Relaxed structures from a DFT study of Ti in place of Al at the 180° domain wall on (11-20) in wurtzite AlN

They can include metastable forms and reference structures, such as a clean host or a free molecule. Learned potentials proposed many of the starting structures, and made any amorphous part.

The defect with the wall at one place (Al119N120Ti, charge +1), relaxed in r2SCAN+rVV10:
240
Lattice="9.9454 0 0 0 10.7515 0 -0.0003 2.6871 23.3518" pbc="T T T"
N 2.793 2.966 0.817
Al 4.708 2.979 0.826
N 7.765 2.967 0.818
Al 9.68 2.979 0.828
N 0.307 4.741 0.817
Al 2.222 4.729 0.825
N 5.279 4.742 0.817
Al 7.194 4.73 0.826
N 2.793 8.342 0.817
N 7.765 8.342 0.817
Al 4.708 8.354 0.825
Al 9.68 8.354 0.826
N 0.307 10.117 0.818
Al 2.222 10.105 0.826
N 5.279 10.118 0.817
Al 7.194 10.105 0.826
N 2.804 0.274 2.349
Al 4.695 0.273 2.345
N 7.777 0.274 2.349
Al 9.667 0.272 2.346
N 0.318 2.058 2.349
Al 2.208 2.059 2.346
N 5.29 2.058 2.349
Al 7.181 2.06 2.346
Al 4.695 5.649 2.345
Al 9.667 5.648 2.345
N 2.804 5.65 2.349
N 7.777 5.65 2.349
N 0.318 7.433 2.349
Al 2.208 7.435 2.345
N 5.29 7.434 2.349
Al 7.181 7.436 2.345
N 2.8 2.957 3.899
Al 4.697 2.959 3.898
N 7.773 2.957 3.899
Al 9.67 2.959 3.898
Al 2.211 4.749 3.897
Al 7.183 4.749 3.897
N 0.314 4.75 3.898
N 5.286 4.751 3.899
N 2.8 8.333 3.899
Al 4.697 8.335 3.897
N 7.773 8.333 3.899
Al 9.67 8.335 3.897
N 0.314 10.126 3.899
Al 2.211 10.124 3.898
N 5.286 10.126 3.899
Al 7.184 10.124 3.898
N 0.318 2.057 5.448
Al 2.208 2.059 5.45
N 5.29 2.058 5.449
Al 7.181 2.059 5.45
Al 4.695 5.648 5.449
Al 9.667 5.648 5.448
N 2.804 5.65 5.448
N 7.777 5.65 5.448
N 0.318 7.433 5.448
Al 2.208 7.435 5.45
N 5.29 7.434 5.449
Al 7.181 7.436 5.449
N 2.804 11.025 5.449
N 7.777 11.026 5.449
Al 9.667 11.024 5.45
Al 4.694 11.024 5.45
N 2.793 2.965 6.981
Al 4.708 2.978 6.971
N 7.765 2.966 6.98
Al 9.68 2.978 6.969
N 0.307 4.741 6.977
Al 2.223 4.728 6.968
N 5.278 4.742 6.98
Al 7.193 4.729 6.969
N 2.792 8.341 6.981
N 7.765 8.342 6.98
Al 4.708 8.355 6.97
Al 9.679 8.355 6.968
N 0.306 10.117 6.98
Al 2.222 10.105 6.97
N 5.278 10.118 6.981
Al 7.194 10.105 6.97
Al 2.895 2.04 8.609
Al 7.866 2.041 8.609
N 4.809 2.054 8.612
N 9.781 2.053 8.61
Al 0.408 5.667 8.601
N 2.322 5.654 8.611
Al 5.381 5.667 8.608
N 7.295 5.654 8.61
Al 2.895 7.418 8.609
N 4.809 7.43 8.612
Al 7.866 7.418 8.608
N 9.781 7.429 8.611
Al 0.408 11.042 8.608
N 2.322 11.029 8.612
Al 5.381 11.042 8.61
N 7.295 11.03 8.611
Al 0.425 2.959 10.125
N 2.314 2.962 10.144
Al 5.397 2.96 10.131
N 7.287 2.962 10.143
Al 2.913 4.745 10.123
N 4.801 4.747 10.144
Al 7.881 4.745 10.125
N 9.772 4.745 10.136
Al 0.424 8.34 10.123
N 2.314 8.336 10.145
Al 5.397 8.338 10.129
N 7.287 8.337 10.143
Al 2.911 10.123 10.13
N 4.801 10.122 10.144
Al 7.881 10.124 10.13
N 9.772 10.121 10.142
Al 0.432 5.658 11.65
Al 2.913 2.057 11.683
N 4.807 2.063 11.694
Al 7.879 2.058 11.684
N 9.778 2.061 11.687
N 2.322 5.645 11.693
Al 5.394 5.65 11.683
N 7.294 5.647 11.69
Al 2.914 7.441 11.685
N 4.808 7.439 11.694
Al 7.879 7.441 11.685
N 9.78 7.439 11.694
Al 0.423 11.022 11.681
N 2.32 11.02 11.693
Al 5.395 11.021 11.688
N 7.293 11.02 11.693
Al 0.433 2.919 13.232
Al 5.395 2.949 13.242
N 2.323 2.957 13.246
N 7.295 2.954 13.246
Al 2.925 4.735 13.217
Al 7.846 4.741 13.226
N 9.772 4.733 13.214
N 4.816 4.752 13.249
N 2.323 8.334 13.247
Al 5.395 8.338 13.236
N 7.295 8.336 13.243
Al 0.433 8.361 13.213
Al 2.914 10.134 13.241
N 4.809 10.126 13.247
Al 7.88 10.132 13.241
N 9.78 10.134 13.244
Al 2.916 2.058 14.799
N 4.81 2.062 14.799
Al 7.88 2.058 14.799
N 9.782 2.065 14.799
Ti 0.386 5.646 14.799
N 2.315 5.645 14.799
Al 5.403 5.646 14.799
N 7.323 5.646 14.799
N 4.816 7.435 14.799
Al 2.926 7.468 14.799
Al 7.847 7.458 14.799
N 9.772 7.477 14.799
Al 0.426 11.019 14.799
N 2.322 11.022 14.799
Al 5.398 11.019 14.799
N 7.297 11.021 14.799
N 4.816 4.752 16.349
Al 0.433 2.919 16.365
Al 5.396 2.949 16.355
N 2.323 2.957 16.352
N 7.295 2.953 16.352
Al 2.926 4.735 16.38
Al 7.846 4.74 16.371
N 9.772 4.732 16.383
N 2.323 8.334 16.351
Al 5.396 8.338 16.361
N 7.295 8.336 16.355
Al 0.433 8.362 16.384
Al 2.914 10.133 16.356
N 4.809 10.126 16.351
Al 7.88 10.132 16.357
N 9.78 10.134 16.354
N 4.808 2.062 17.903
N 2.322 5.646 17.904
Al 5.395 5.649 17.917
N 7.294 5.647 17.907
Al 0.432 5.657 17.95
Al 2.915 7.441 17.915
N 4.809 7.438 17.904
Al 7.879 7.441 17.914
N 9.781 7.438 17.903
Al 0.423 11.021 17.919
N 2.32 11.021 17.904
Al 5.395 11.02 17.911
N 7.293 11.021 17.905
Al 2.913 12.809 17.916
Al 7.879 12.81 17.915
N 9.778 12.811 17.91
Al 0.423 2.956 19.468
N 2.32 2.957 19.456
Al 5.395 2.957 19.462
N 7.293 2.957 19.457
Al 2.912 4.746 19.469
Al 7.879 4.747 19.469
N 9.778 4.749 19.465
N 4.807 4.75 19.456
Al 0.422 8.337 19.47
N 2.319 8.332 19.456
Al 5.395 8.336 19.464
N 7.293 8.332 19.457
Al 2.909 10.125 19.463
N 4.806 10.126 19.456
Al 7.879 10.125 19.463
N 9.777 10.125 19.458
Al 0.424 5.649 21.027
N 2.314 5.649 21.007
Al 5.396 5.649 21.02
N 7.286 5.65 21.008
Al 2.91 7.435 21.019
N 4.8 7.434 21.005
Al 7.881 7.435 21.02
N 9.772 7.433 21.007
Al 0.423 11.024 21.02
N 2.313 11.024 21.005
Al 5.396 11.024 21.017
N 7.286 11.025 21.006
Al 2.91 12.809 21.019
N 4.8 12.81 21.005
Al 7.882 12.809 21.019
N 9.772 12.809 21.007
Al 0.408 2.977 22.54
N 2.322 2.965 22.538
Al 5.38 2.978 22.538
N 7.295 2.966 22.538
Al 2.895 4.728 22.54
N 4.809 4.741 22.538
Al 7.866 4.728 22.54
N 9.781 4.74 22.541
N 2.322 8.341 22.538
N 7.295 8.342 22.538
Al 0.408 8.354 22.54
Al 5.38 8.354 22.538
Al 2.894 10.105 22.538
N 4.809 10.117 22.537
Al 7.866 10.105 22.538
N 9.781 10.117 22.538

The defect with the wall at one place (Al119N120Ti, charge +1), relaxed in r2SCAN+rVV10:
240
Lattice="9.9454 0 0 0 10.7515 0 -0.0003 2.6871 23.3518" pbc="T T T"
N 2.804 2.966 0.818
Al 4.719 2.979 0.816
N 7.778 2.966 0.818
Al 9.692 2.979 0.814
N 0.318 4.742 0.816
Al 2.234 4.729 0.815
N 5.29 4.743 0.818
Al 7.205 4.729 0.815
N 2.805 8.343 0.816
N 7.778 8.343 0.817
Al 4.719 8.356 0.814
Al 9.692 8.356 0.807
N 0.319 10.117 0.816
Al 2.234 10.107 0.814
N 5.291 10.118 0.818
Al 7.205 10.106 0.815
N 2.812 0.274 2.349
Al 4.703 0.275 2.335
Al 9.676 0.277 2.329
N 0.328 2.058 2.348
Al 2.219 2.061 2.336
Al 7.189 2.06 2.336
Al 4.703 5.648 2.337
Al 9.675 5.647 2.331
N 2.813 5.651 2.349
N 0.328 7.434 2.342
Al 2.22 7.434 2.331
N 5.299 7.435 2.35
Al 7.187 7.433 2.329
N 7.787 0.273 2.35
N 5.299 2.059 2.35
N 7.785 5.65 2.35
N 2.807 2.958 3.898
Al 4.705 2.958 3.894
N 7.78 2.957 3.899
Al 9.676 2.959 3.887
N 0.322 4.749 3.893
Al 2.221 4.747 3.89
Al 7.187 4.746 3.889
N 5.293 4.752 3.9
N 2.806 8.335 3.896
Al 4.706 8.338 3.889
N 7.778 8.333 3.899
Al 9.668 8.346 3.856
N 0.32 10.127 3.9
Al 2.221 10.129 3.891
N 5.292 10.127 3.899
Al 7.186 10.129 3.891
N 0.32 2.071 5.449
Al 2.22 2.069 5.446
Al 7.187 2.071 5.447
Al 4.705 5.637 5.448
Al 9.667 5.607 5.438
N 0.328 7.421 5.42
Al 2.254 7.429 5.432
Al 7.175 7.424 5.423
N 2.805 11.024 5.449
Al 4.705 11.027 5.442
Al 9.667 11.05 5.419
N 5.291 2.063 5.453
N 2.805 5.642 5.452
N 7.777 5.646 5.452
N 5.284 7.44 5.455
N 7.777 11.023 5.452
N 2.803 2.958 7.005
Al 4.702 2.956 7.005
N 7.778 2.959 7.005
Al 9.675 2.956 7.005
Al 2.22 4.747 7.005
Al 7.184 4.746 7.005
N 0.318 4.753 7.005
N 5.29 4.75 7.005
N 2.777 8.334 7.005
Al 4.697 8.334 7.005
N 7.784 8.334 7.005
Ti 9.714 8.335 7.005
Al 2.253 10.147 7.005
N 5.284 10.124 7.005
N 0.328 10.165 7.005
Al 7.174 10.157 7.005
N 0.32 2.071 8.56
Al 2.22 2.069 8.562
N 5.291 2.063 8.557
Al 7.186 2.07 8.562
N 2.805 5.642 8.557
Al 4.704 5.637 8.561
N 7.777 5.646 8.557
Al 9.667 5.607 8.57
N 0.328 7.42 8.589
Al 2.254 7.429 8.577
N 5.284 7.44 8.554
Al 7.174 7.424 8.586
N 2.805 11.024 8.56
Al 4.704 11.027 8.567
N 7.777 11.023 8.557
Al 9.667 11.05 8.59
N 2.807 2.958 10.111
Al 4.704 2.957 10.117
N 7.78 2.958 10.11
Al 9.676 2.958 10.124
N 0.322 4.748 10.116
Al 2.221 4.747 10.121
Al 7.187 4.746 10.122
N 5.292 4.751 10.109
N 2.805 8.335 10.113
Al 4.705 8.337 10.123
N 7.778 8.334 10.11
N 0.319 10.126 10.109
Al 2.221 10.129 10.12
N 5.291 10.127 10.109
Al 7.185 10.13 10.12
Al 9.668 8.345 10.155
N 0.322 2.062 11.664
Al 2.221 2.062 11.668
N 5.294 2.063 11.661
Al 7.191 2.062 11.668
N 2.807 5.646 11.662
Al 4.705 5.646 11.668
N 7.78 5.646 11.662
Al 9.677 5.644 11.674
N 0.322 7.437 11.67
Al 2.221 7.436 11.674
N 5.293 7.439 11.662
Al 7.188 7.435 11.675
N 2.807 11.021 11.662
Al 4.705 11.024 11.669
N 7.781 11.02 11.661
Al 9.678 11.026 11.675
N 2.814 2.962 13.212
Al 4.704 2.961 13.223
N 7.787 2.961 13.211
Al 9.677 2.961 13.226
N 0.328 4.746 13.213
Al 2.218 4.746 13.225
N 5.3 4.747 13.211
Al 7.19 4.746 13.225
N 2.814 8.338 13.213
Al 4.704 8.337 13.225
N 7.786 8.338 13.213
Al 9.676 8.337 13.233
N 0.327 10.121 13.213
Al 2.218 10.123 13.225
N 5.3 10.122 13.211
Al 7.189 10.124 13.225
Al 2.234 2.042 14.744
Al 7.205 2.042 14.744
N 0.318 2.054 14.744
N 5.291 2.054 14.743
N 2.804 5.654 14.744
Al 4.719 5.666 14.744
N 7.777 5.654 14.743
Al 9.692 5.665 14.746
N 0.319 7.428 14.747
Al 2.234 7.417 14.746
N 5.291 7.429 14.743
Al 7.205 7.416 14.745
N 2.804 11.03 14.744
Al 4.719 11.043 14.744
N 7.777 11.03 14.743
Al 9.692 11.043 14.745
Al 0.419 2.978 16.383
N 2.335 2.966 16.375
Al 5.392 2.978 16.383
N 7.307 2.966 16.374
Al 2.906 4.729 16.383
N 4.821 4.742 16.374
Al 7.878 4.729 16.383
N 9.793 4.741 16.375
N 2.335 8.342 16.376
N 7.307 8.342 16.375
Al 0.42 8.354 16.385
Al 5.392 8.354 16.383
Al 2.906 10.105 16.383
N 4.821 10.117 16.374
Al 7.878 10.105 16.383
N 9.793 10.117 16.375
Al 2.919 2.06 17.903
Al 7.891 2.059 17.903
Al 0.432 5.648 17.903
N 2.323 5.65 17.906
Al 5.405 5.648 17.903
N 7.296 5.65 17.907
Al 2.919 7.435 17.904
N 4.81 7.433 17.907
Al 7.891 7.435 17.903
N 9.782 7.433 17.907
Al 0.433 11.024 17.903
N 2.323 11.026 17.906
Al 5.405 11.024 17.903
N 7.296 11.026 17.906
N 4.809 12.809 17.906
N 9.782 12.809 17.906
Al 0.43 2.959 19.455
N 2.327 2.957 19.456
Al 5.403 2.959 19.455
N 7.3 2.957 19.456
Al 2.916 4.748 19.455
Al 7.889 4.748 19.455
N 4.814 4.75 19.456
N 9.786 4.75 19.456
Al 0.43 8.334 19.455
N 2.327 8.333 19.457
Al 5.403 8.335 19.456
N 7.3 8.333 19.457
Al 2.917 10.124 19.455
N 4.814 10.126 19.456
Al 7.889 10.124 19.455
N 9.786 10.126 19.456
Al 0.433 5.648 21.007
N 2.323 5.65 21.006
Al 5.405 5.648 21.008
N 7.296 5.649 21.006
Al 2.919 7.435 21.008
N 4.809 7.433 21.007
Al 7.891 7.435 21.008
N 9.782 7.433 21.006
Al 0.433 11.024 21.006
N 2.323 11.026 21.006
Al 5.405 11.024 21.007
N 7.295 11.026 21.006
Al 2.919 12.811 21.007
N 4.81 12.809 21.006
Al 7.892 12.811 21.008
N 9.782 12.809 21.006
Al 0.42 2.979 22.526
N 2.335 2.966 22.538
Al 5.392 2.979 22.528
N 7.307 2.966 22.538
Al 2.906 4.73 22.528
N 4.821 4.742 22.539
Al 7.878 4.729 22.528
N 9.793 4.741 22.538
N 2.335 8.342 22.538
N 7.307 8.341 22.539
Al 0.42 8.353 22.526
Al 5.392 8.354 22.528
Al 2.907 10.105 22.527
N 4.822 10.117 22.538
Al 7.877 10.104 22.526
N 9.793 10.116 22.535

The defect with the wall at one place (Al119N120Ti, charge +1), relaxed in r2SCAN+rVV10:
240
Lattice="9.9454 0 0 0 10.7515 0 -0.0003 2.6871 23.3518" pbc="T T T"
N 2.795 2.966 0.816
Al 4.71 2.978 0.82
N 7.768 2.966 0.816
Al 9.683 2.978 0.82
N 0.309 4.74 0.816
Al 2.224 4.729 0.82
N 5.281 4.741 0.816
Al 7.196 4.729 0.82
N 2.795 8.341 0.816
N 7.768 8.341 0.816
Al 4.71 8.353 0.82
Al 9.683 8.353 0.82
N 0.309 10.116 0.815
Al 2.224 10.104 0.819
N 5.281 10.117 0.816
Al 7.196 10.105 0.819
N 2.806 0.274 2.347
Al 4.697 0.272 2.34
N 7.779 0.274 2.347
Al 9.669 0.272 2.338
N 0.32 2.057 2.347
Al 2.21 2.059 2.34
N 5.292 2.057 2.348
Al 7.183 2.059 2.34
N 2.806 5.649 2.348
Al 4.697 5.647 2.34
N 7.779 5.649 2.348
Al 9.669 5.647 2.34
N 0.32 7.432 2.347
Al 2.211 7.434 2.34
N 5.292 7.433 2.348
Al 7.183 7.434 2.34
N 2.801 2.956 3.898
Al 4.699 2.959 3.892
N 7.774 2.956 3.898
Al 9.671 2.959 3.891
N 0.315 4.75 3.898
Al 2.213 4.748 3.892
N 5.288 4.75 3.898
Al 7.185 4.748 3.892
N 2.801 8.332 3.898
Al 4.699 8.334 3.892
N 7.774 8.332 3.898
Al 9.671 8.333 3.891
N 0.315 10.125 3.895
Al 2.213 10.123 3.89
N 5.288 10.126 3.898
Al 7.185 10.123 3.89
N 0.318 2.056 5.448
Al 2.21 2.059 5.445
N 5.291 2.057 5.448
Al 7.181 2.059 5.444
N 2.805 5.648 5.448
Al 4.696 5.647 5.446
N 7.778 5.649 5.448
Al 9.668 5.647 5.444
N 0.319 7.432 5.447
Al 2.21 7.433 5.445
N 5.292 7.433 5.448
Al 7.182 7.434 5.444
N 2.806 11.025 5.446
Al 4.696 11.024 5.444
N 7.777 11.025 5.447
Al 9.667 11.024 5.438
N 2.793 2.963 6.981
Al 4.709 2.979 6.966
N 7.765 2.965 6.98
Al 9.677 2.98 6.961
N 0.307 4.74 6.978
Al 2.224 4.728 6.967
N 5.279 4.742 6.981
Al 7.193 4.73 6.967
N 2.795 8.338 6.981
N 7.765 8.342 6.979
Al 4.711 8.351 6.967
Al 9.679 8.352 6.962
N 0.31 10.115 6.97
Al 2.228 10.1 6.96
N 5.277 10.118 6.981
Al 7.192 10.104 6.961
Al 2.901 2.043 8.607
Al 7.863 2.046 8.607
N 4.812 2.054 8.612
N 9.781 2.055 8.613
Al 0.409 5.665 8.603
N 2.323 5.651 8.611
Al 5.382 5.664 8.61
N 7.297 5.652 8.611
Al 2.9 7.411 8.606
N 4.812 7.429 8.612
Al 7.864 7.414 8.605
N 9.781 7.426 8.605
N 2.322 11.029 8.611
Al 5.382 11.044 8.604
N 7.298 11.031 8.607
Al 0.414 11.054 8.572
Al 0.433 2.988 10.106
N 2.317 2.961 10.145
Al 5.396 2.965 10.13
N 7.288 2.964 10.142
N 4.802 4.747 10.145
Al 2.914 4.754 10.135
Al 7.88 4.754 10.134
N 9.773 4.754 10.142
Al 0.433 8.298 10.125
N 2.317 8.335 10.143
Al 5.396 8.327 10.136
N 7.289 8.332 10.144
Al 2.926 10.108 10.108
N 4.809 10.123 10.146
Al 7.848 10.113 10.118
N 9.765 10.104 10.109
Al 2.925 2.091 11.697
N 4.815 2.06 11.695
Al 7.845 2.082 11.696
N 9.771 2.1 11.695
Al 0.424 5.644 11.696
N 2.32 5.644 11.694
Al 5.397 5.644 11.696
N 7.295 5.644 11.695
Al 2.915 7.433 11.696
N 4.809 7.438 11.695
Al 7.879 7.434 11.696
N 9.781 7.442 11.694
Ti 0.385 11.022 11.695
N 2.314 11.02 11.694
Al 5.402 11.021 11.696
N 7.322 11.02 11.694
N 2.322 2.958 13.247
N 4.808 4.75 13.247
N 2.323 8.333 13.248
N 7.295 8.329 13.248
N 4.816 10.127 13.244
Al 0.432 2.985 13.28
Al 5.395 2.962 13.257
N 7.295 2.96 13.251
Al 2.913 4.757 13.252
Al 7.879 4.756 13.252
N 9.779 4.758 13.25
Al 0.432 8.295 13.26
Al 5.395 8.324 13.251
Al 2.925 10.111 13.276
Al 7.845 10.116 13.267
N 9.772 10.109 13.279
Al 2.915 2.065 14.81
N 4.809 2.062 14.799
Al 7.879 2.065 14.81
N 9.781 2.062 14.799
Al 0.424 5.645 14.814
N 2.32 5.645 14.8
Al 5.395 5.644 14.807
N 7.293 5.645 14.801
Al 2.913 7.433 14.812
N 4.808 7.438 14.799
Al 7.879 7.434 14.811
N 9.778 7.435 14.806
Al 0.433 11.033 14.845
N 2.322 11.021 14.8
Al 5.395 11.024 14.812
N 7.294 11.023 14.803
Al 0.422 2.961 16.367
N 2.319 2.957 16.351
Al 5.395 2.959 16.361
N 7.293 2.957 16.352
Al 2.909 4.749 16.36
N 4.806 4.749 16.351
Al 7.879 4.75 16.36
N 9.778 4.748 16.353
Al 0.423 8.331 16.365
N 2.32 8.334 16.351
Al 5.395 8.332 16.359
N 7.293 8.334 16.352
Al 2.912 10.122 16.366
N 4.807 10.125 16.351
Al 7.879 10.123 16.365
N 9.778 10.124 16.36
Al 2.908 2.062 17.912
N 4.805 2.061 17.903
Al 7.879 2.061 17.912
N 9.777 2.06 17.904
Al 0.42 5.645 17.913
N 2.318 5.645 17.903
Al 5.393 5.645 17.91
N 7.291 5.645 17.903
Al 2.908 7.436 17.912
N 4.805 7.437 17.902
Al 7.879 7.436 17.912
N 9.777 7.436 17.905
Al 0.421 11.021 17.92
N 2.318 11.021 17.904
Al 5.394 11.021 17.912
N 7.291 11.021 17.905
Al 0.42 2.958 19.461
N 2.318 2.957 19.455
Al 5.393 2.958 19.459
N 7.29 2.957 19.456
Al 2.907 4.748 19.459
N 4.804 4.749 19.455
Al 7.879 4.748 19.459
N 9.777 4.749 19.456
Al 0.42 8.333 19.461
N 2.318 8.332 19.456
Al 5.393 8.333 19.459
N 7.29 8.332 19.456
Al 2.907 10.123 19.461
N 4.804 10.125 19.456
Al 7.879 10.123 19.461
N 9.776 10.124 19.459
Al 0.423 5.647 21.014
N 2.313 5.649 21.005
Al 5.396 5.647 21.013
N 7.286 5.649 21.005
Al 2.909 7.434 21.014
N 4.8 7.433 21.005
Al 7.882 7.434 21.014
N 9.772 7.432 21.006
Al 0.423 11.023 21.016
N 2.313 11.024 21.006
Al 5.396 11.023 21.014
N 7.286 11.025 21.006
Al 2.91 12.81 21.013
N 4.8 12.808 21.005
Al 7.882 12.81 21.014
N 9.772 12.808 21.005
Al 0.409 2.977 22.533
N 2.324 2.965 22.536
Al 5.382 2.977 22.533
N 7.297 2.965 22.537
Al 2.896 4.728 22.533
N 4.811 4.74 22.537
Al 7.868 4.728 22.533
N 9.783 4.74 22.537
N 2.324 8.341 22.537
N 7.297 8.341 22.537
Al 0.409 8.352 22.534
Al 5.382 8.352 22.533
Al 2.896 10.104 22.533
N 4.811 10.116 22.537
Al 7.868 10.104 22.534
N 9.783 10.115 22.538

The defect with the wall at one place (Al119N120Ti, charge +1), relaxed in r2SCAN+rVV10:
240
Lattice="9.9454 0 0 0 10.7515 0 -0.0003 2.6871 23.3518" pbc="T T T"
N 2.796 2.966 0.816
Al 4.711 2.978 0.82
N 7.769 2.966 0.816
Al 9.683 2.978 0.82
N 0.31 4.74 0.816
Al 2.225 4.729 0.82
N 5.282 4.741 0.816
Al 7.197 4.729 0.82
N 2.796 8.342 0.816
N 7.768 8.342 0.816
Al 4.711 8.354 0.82
Al 9.683 8.353 0.82
N 0.31 10.116 0.815
Al 2.225 10.105 0.82
N 5.282 10.117 0.816
Al 7.197 10.105 0.819
N 2.807 0.274 2.348
Al 4.697 0.272 2.339
N 7.78 0.274 2.347
Al 9.67 0.272 2.337
N 0.321 2.057 2.347
Al 2.211 2.059 2.339
N 5.293 2.058 2.348
Al 7.183 2.059 2.339
N 2.807 5.649 2.348
Al 4.697 5.648 2.34
N 7.78 5.649 2.348
Al 9.67 5.648 2.339
N 0.321 7.433 2.347
Al 2.211 7.434 2.339
N 5.293 7.433 2.348
Al 7.183 7.434 2.339
N 2.803 2.957 3.897
Al 4.7 2.958 3.894
N 7.776 2.957 3.897
Al 9.673 2.958 3.893
N 0.317 4.749 3.897
Al 2.214 4.749 3.894
N 5.289 4.75 3.897
Al 7.187 4.749 3.894
N 2.803 8.333 3.897
Al 4.701 8.333 3.894
N 7.776 8.333 3.897
Al 9.673 8.333 3.893
N 0.317 10.124 3.894
Al 2.215 10.124 3.893
N 5.289 10.125 3.897
Al 7.186 10.124 3.892
N 0.316 2.061 5.45
Al 2.214 2.061 5.44
Al 7.186 2.062 5.439
Al 4.7 5.646 5.441
N 7.776 5.645 5.45
Al 9.673 5.645 5.439
N 0.316 7.437 5.449
Al 2.214 7.436 5.439
Al 7.186 7.436 5.439
Al 4.699 11.022 5.439
N 7.775 11.021 5.449
Al 9.672 11.022 5.432
N 5.288 2.062 5.45
N 2.802 5.645 5.451
N 5.289 7.438 5.45
N 2.802 11.021 5.451
N 2.805 2.959 7
Al 4.696 2.961 6.995
N 7.779 2.961 6.998
Al 9.668 2.963 6.991
N 0.32 4.745 6.999
Al 2.211 4.746 6.997
N 5.292 4.745 6.999
Al 7.181 4.747 6.995
N 2.806 8.338 6.999
Al 4.697 8.335 6.996
N 7.778 8.338 6.999
Al 9.668 8.334 6.992
N 0.32 10.12 6.993
Al 2.212 10.121 6.994
N 5.291 10.122 6.999
Al 7.178 10.12 6.988
Al 2.229 2.039 8.518
Al 7.191 2.049 8.515
N 0.308 2.053 8.533
N 5.278 2.056 8.532
N 2.795 5.651 8.532
Al 4.71 5.664 8.52
N 7.765 5.653 8.529
Al 9.677 5.665 8.513
N 0.311 7.426 8.524
Al 2.229 7.413 8.513
N 5.278 7.43 8.533
Al 7.192 7.414 8.515
N 2.795 11.025 8.536
Al 4.713 11.044 8.515
N 7.763 11.031 8.528
Al 9.666 11.053 8.481
Al 0.417 3.008 10.138
Al 2.917 10.086 10.145
Al 7.826 10.101 10.143
N 9.777 10.097 10.132
N 2.323 2.966 10.164
Al 5.381 2.982 10.16
N 7.299 2.969 10.159
Al 2.9 4.736 10.165
N 4.812 4.743 10.165
Al 7.864 4.737 10.163
N 9.781 4.754 10.162
Al 0.415 8.313 10.158
N 2.323 8.337 10.165
Al 5.383 8.343 10.166
N 7.301 8.336 10.162
N 4.824 10.118 10.165
Al 2.926 2.089 11.691
N 4.809 2.056 11.696
Al 7.847 2.081 11.692
N 9.764 2.099 11.695
Al 0.425 5.645 11.693
N 2.314 5.648 11.698
Al 5.398 5.645 11.693
N 7.289 5.649 11.697
Al 2.916 7.429 11.692
N 4.803 7.433 11.697
Al 7.88 7.432 11.692
N 9.774 7.435 11.7
Ti 0.388 11.024 11.688
N 2.315 11.022 11.695
Al 5.403 11.023 11.692
N 7.315 11.025 11.695
N 2.321 2.956 13.247
N 7.293 2.959 13.25
N 4.807 4.75 13.247
N 2.322 8.331 13.248
N 7.293 8.329 13.247
N 4.815 10.127 13.244
Al 0.431 2.986 13.281
Al 5.394 2.962 13.258
Al 2.912 4.756 13.254
Al 7.878 4.755 13.254
N 9.778 4.758 13.251
Al 0.432 8.296 13.263
Al 5.394 8.325 13.253
Al 2.926 10.109 13.278
Al 7.845 10.116 13.267
N 9.772 10.109 13.276
Al 2.913 2.065 14.81
N 4.808 2.061 14.799
Al 7.878 2.065 14.809
N 9.78 2.061 14.799
Al 0.422 5.644 14.814
N 2.319 5.644 14.8
Al 5.394 5.644 14.807
N 7.292 5.645 14.801
Al 2.912 7.433 14.812
N 4.806 7.437 14.8
Al 7.878 7.434 14.81
N 9.777 7.435 14.806
Al 0.431 11.032 14.843
N 2.321 11.02 14.8
Al 5.394 11.024 14.812
N 7.294 11.022 14.802
Al 0.421 2.961 16.367
N 2.318 2.956 16.351
Al 5.394 2.959 16.361
N 7.292 2.957 16.352
Al 2.909 4.749 16.36
N 4.805 4.749 16.351
Al 7.878 4.75 16.36
N 9.777 4.748 16.354
Al 0.422 8.331 16.365
N 2.319 8.333 16.352
Al 5.395 8.332 16.36
N 7.292 8.334 16.352
Al 2.911 10.122 16.366
N 4.806 10.125 16.351
Al 7.878 10.123 16.365
N 9.777 10.124 16.359
Al 2.907 2.062 17.912
N 4.804 2.061 17.903
Al 7.878 2.061 17.912
N 9.777 2.059 17.904
Al 0.42 5.645 17.913
N 2.317 5.645 17.903
Al 5.393 5.645 17.91
N 7.29 5.645 17.904
Al 2.907 7.436 17.912
N 4.804 7.437 17.903
Al 7.879 7.436 17.912
N 9.777 7.436 17.905
Al 0.421 11.021 17.92
N 2.318 11.021 17.904
Al 5.393 11.021 17.912
N 7.291 11.021 17.904
Al 0.42 2.958 19.461
N 2.317 2.956 19.456
Al 5.393 2.958 19.459
N 7.29 2.957 19.456
Al 2.907 4.748 19.459
N 4.804 4.749 19.455
Al 7.879 4.748 19.459
N 9.776 4.749 19.456
Al 0.42 8.333 19.461
N 2.317 8.332 19.456
Al 5.393 8.333 19.459
N 7.29 8.332 19.456
Al 2.907 10.123 19.461
N 4.804 10.125 19.456
Al 7.878 10.123 19.461
N 9.776 10.124 19.459
Al 0.423 5.647 21.014
N 2.313 5.649 21.005
Al 5.396 5.647 21.013
N 7.286 5.649 21.005
Al 2.909 7.434 21.014
N 4.8 7.433 21.005
Al 7.882 7.434 21.014
N 9.772 7.432 21.006
Al 0.423 11.023 21.016
N 2.313 11.025 21.006
Al 5.396 11.023 21.014
N 7.286 11.025 21.006
Al 2.91 12.81 21.013
N 4.8 12.808 21.005
Al 7.882 12.81 21.014
N 9.772 12.808 21.005
Al 0.41 2.977 22.533
N 2.325 2.965 22.537
Al 5.382 2.977 22.533
N 7.297 2.965 22.537
Al 2.896 4.728 22.533
N 4.811 4.74 22.537
Al 7.868 4.728 22.533
N 9.784 4.74 22.537
N 2.325 8.341 22.537
N 7.297 8.341 22.537
Al 0.409 8.352 22.534
Al 5.382 8.353 22.533
Al 2.896 10.104 22.533
N 4.811 10.116 22.537
Al 7.868 10.104 22.533
N 9.783 10.115 22.538
